Relaxed surfaces of Sc4ZrN4 (I4/m)

Miller indices refer to the conventional cell with roughly a = 7.2 Å, c = 4.5 Å. A slab's termination, or an adsorbate's site, needn't be the most stable one. Unless it was free, the lattice is the bulk crystal's, which may come from another functional.

A (001) slab (20 N, 20 Sc and 5 Zr atoms), relaxed in r2SCAN:
45
Lattice="7.1933 0 0 0 7.1933 0 0 0 23.9988" pbc="T T F"
Zr 0 0 7.447
N 5.077 0.703 7.508
N 0.703 2.116 7.508
N 6.49 5.077 7.508
N 2.116 6.49 7.508
Sc 2.807 1.336 7.57
Sc 5.858 2.807 7.57
Sc 1.336 4.386 7.57
Sc 4.386 5.858 7.57
N 2.874 1.435 9.723
N 5.758 2.874 9.723
Zr 3.597 3.597 9.742
N 1.435 4.319 9.723
N 4.319 5.758 9.723
Sc 4.943 0.78 9.767
Sc 0.78 2.25 9.767
Sc 6.413 4.943 9.767
Sc 2.25 6.413 9.767
Zr 0 0 11.999
N 5.055 0.707 11.999
Sc 2.818 1.354 11.999
N 0.707 2.138 11.999
Sc 5.839 2.818 11.999
Sc 1.354 4.375 11.999
N 6.487 5.055 11.999
Sc 4.375 5.839 11.999
N 2.138 6.487 11.999
Sc 4.943 0.78 14.231
Sc 0.78 2.25 14.231
Sc 6.413 4.943 14.231
Sc 2.25 6.413 14.231
N 2.874 1.435 14.276
N 5.758 2.874 14.276
Zr 3.597 3.597 14.257
N 1.435 4.319 14.276
N 4.319 5.758 14.276
Sc 2.807 1.336 16.429
Sc 5.858 2.807 16.429
Sc 1.336 4.386 16.429
Sc 4.386 5.858 16.429
N 5.077 0.703 16.491
N 0.703 2.116 16.491
N 6.49 5.077 16.491
N 2.116 6.49 16.491
Zr 0 0 16.551

A (310) slab (20 N, 20 Sc and 5 Zr atoms), relaxed in r2SCAN:
45
Lattice="4.4994 0 0 2.2497 11.3735 0 0 0 24.3248" pbc="T T F"
Sc 2.25 9.038 7.533
N 4.5 0.058 7.595
N 4.499 4.493 7.636
N 2.25 6.848 7.64
Zr 4.499 2.267 7.674
Sc 2.25 4.701 7.674
Sc 4.5 6.856 7.746
N 4.5 9.1 7.66
Sc 4.499 11.236 7.703
N 4.5 2.26 9.804
Sc 4.499 4.538 9.808
Sc 4.5 0.083 9.873
N 2.25 4.564 9.886
Sc 2.25 6.738 9.947
N 4.5 6.847 9.873
Zr 4.5 9.084 9.921
N 4.499 11.334 9.857
Sc 2.25 2.308 9.993
Sc 4.499 11.345 12.044
N 2.25 2.296 12.142
N 4.499 0.008 12.159
Sc 4.499 2.163 12.17
Zr 2.25 4.549 12.162
N 2.249 6.803 12.182
Sc 4.5 6.936 12.155
N 4.5 9.091 12.166
Sc 2.25 9.128 12.281
Sc 2.25 6.79 14.332
Zr 4.499 0.015 14.404
Sc 2.25 2.361 14.377
N 2.25 4.534 14.439
N 4.499 2.252 14.452
Sc 4.499 4.561 14.517
N 4.499 6.839 14.521
Sc 4.499 9.016 14.452
N 2.25 9.139 14.468
Sc 4.499 2.242 16.578
Sc 2.25 9.236 16.622
N 2.25 2.251 16.685
Sc 2.249 4.397 16.651
N 4.499 4.606 16.689
Zr 4.499 6.832 16.65
N 4.499 9.041 16.73
N 2.25 11.372 16.665
Sc 2.249 0.061 16.792
